Relaxed crystal structures

FeO (P-1), relaxed in r2SCAN:
{"group": "P-1", "cell": {"a": 3.032, "b": 5.112, "c": 5.342, "alpha": 69.16, "beta": 84.99, "gamma": 86.12}, "sites": [["Fe", "2i", 0.1965, 0.0181, 0.2656], ["Fe", "2i", 0.2123, 0.5302, 0.7442], ["O", "2i", 0.26, 0.7463, 0.0055], ["O", "2i", 0.2962, 0.2533, 0.5237]]}

Fe2O3 (Ia-3), relaxed in r2SCAN:
{"group": "Ia-3", "cell": {"a": 9.375}, "sites": [["Fe", "8a", 0, 0, 0], ["Fe", "24d", 0.2819, 0, 0.25], ["O", "48e", 0.0948, 0.1435, 0.6306]]}

Fe10O11 (P-1), relaxed in r2SCAN+U:
{"group": "P-1", "cell": {"a": 6.68, "b": 6.841, "c": 10.636, "alpha": 97.2, "beta": 103.52, "gamma": 108.25}, "sites": [["Fe", "1a", 0, 0, 0], ["Fe", "1b", 0, 0, 0.5], ["Fe", "2i", 0.082, 0.4416, 0.1353], ["Fe", "2i", 0.0914, 0.4642, 0.6416], ["Fe", "2i", 0.1675, 0.9157, 0.2763], ["Fe", "2i", 0.2627, 0.3609, 0.4033], ["Fe", "2i", 0.2736, 0.3484, 0.91], ["Fe", "2i", 0.3529, 0.8157, 0.5495], ["Fe", "2i", 0.369, 0.8248, 0.0515], ["Fe", "2i", 0.4429, 0.2581, 0.6867], ["Fe", "2i", 0.4694, 0.2695, 0.1853], ["O", "2i", 0.027, 0.7178, 0.5485], ["O", "2i", 0.0629, 0.739, 0.0756], ["O", "2i", 0.1321, 0.1843, 0.7024], ["O", "2i", 0.1514, 0.171, 0.1971], ["O", "2i", 0.2378, 0.6537, 0.3366], ["O", "2i", 0.2265, 0.6079, 0.8395], ["O", "2i", 0.3184, 0.0855, 0.4675], ["O", "2i", 0.3456, 0.1189, 0.9941], ["O", "2i", 0.397, 0.5294, 0.1183], ["O", "2i", 0.428, 0.5547, 0.6224], ["O", "2i", 0.4784, 0.0094, 0.2516]]}

Fe15O16 (P-1), relaxed in r2SCAN+U:
{"group": "P-1", "cell": {"a": 6.104, "b": 6.215, "c": 8.549, "alpha": 89.89, "beta": 89.74, "gamma": 90.46}, "sites": [["Fe", "1a", 0, 0, 0], ["Fe", "1b", 0, 0, 0.5], ["Fe", "1c", 0, 0.5, 0], ["Fe", "1d", 0.5, 0, 0], ["Fe", "1e", 0.5, 0.5, 0], ["Fe", "1f", 0.5, 0, 0.5], ["Fe", "1g", 0, 0.5, 0.5], ["Fe", "2i", 0.2565, 0.7465, 0.251], ["Fe", "2i", 0.2571, 0.2609, 0.2585], ["Fe", "2i", 0.2548, 0.7419, 0.7422], ["Fe", "2i", 0.255, 0.2553, 0.7459], ["O", "2i", 0.0006, 0.0295, 0.2588], ["O", "2i", -0.0017, 0.5025, 0.2626], ["O", "2i", 0.2345, 0.7394, 0.0104], ["O", "2i", 0.2444, 0.2211, 0.5095], ["O", "2i", 0.2399, 0.7792, 0.4886], ["O", "2i", 0.2527, 0.2237, 0.9865], ["O", "2i", 0.4987, 1.0035, 0.2623], ["O", "2i", 0.5006, 0.4806, 0.232]]}
